Computed properties of Cs4In4Po3Te (Cm)

Cs4In4Po3Te was derived from RbInPo (Cmcm; itself a constructed crystal) by replacing 25% of the Po by Te in an ordered pattern, then replacing Rb by Cs.

Method
Structure relaxed by r2SCAN in the program VASP. Relaxed separately: PBEsol (VASP) and the machine-learned potential PET-MAD-S 1.6.

Computing times, on virtual CPUs of a shared Intel Xeon server
Method | k-points | One run
r2SCAN (VASP) | 4×4×3 | 4.8 min on 6 CPUs
PBEsol (VASP) | 4×4×3 | 5.3 min on 2 CPUs
HSE06 (VASP) | 2×2×2 | 2.8 min on 16 CPUs
PET-MAD-S 1.6 | n/a | under 1 s on 1 CPU
One run is the wall time to compute the 12-atom cell from scratch, at fixed geometry with those k-points, plus any analysis of its bands, orbitals and charges, which differs between methods.

Properties
Method | Formation energy (eV/atom) | Volume per atom (Å³) | Bulk modulus (GPa)
r2SCAN | −0.754 | 44.90 | n/a
PBEsol | −0.566 | 42.99 | n/a
PET-MAD-S 1.6 | −0.765 | 44.10 | 17

It has no band gap in r2SCAN. OFR2 in the program VASP has no result, as it failed a test of convergence.

Stability
At 0 K, PET-MAD-S 1.6 finds no imaginary vibration in a supercell of 48 atoms.

Structure
Monoclinic, Cm (No. 8), with a = 9.448 Å, b = 11.296 Å, c = 10.372 Å, β = 103.2°
Cs 2a (0.784, 0, 0.6451), 2a (0.289, 0, 0.6491), 4b (0.462, 0.2502, 0.3494)
In 2a (0.883, 0, 0.0529), 2a (0.393, 0, 0.0533), 4b (0.363, 0.2500, 0.9504)
Te 2a (0.686, 0, 0.2433)
Po 2a (0.186, 0, 0.2436), 4b (0.064, 0.2482, 0.7566)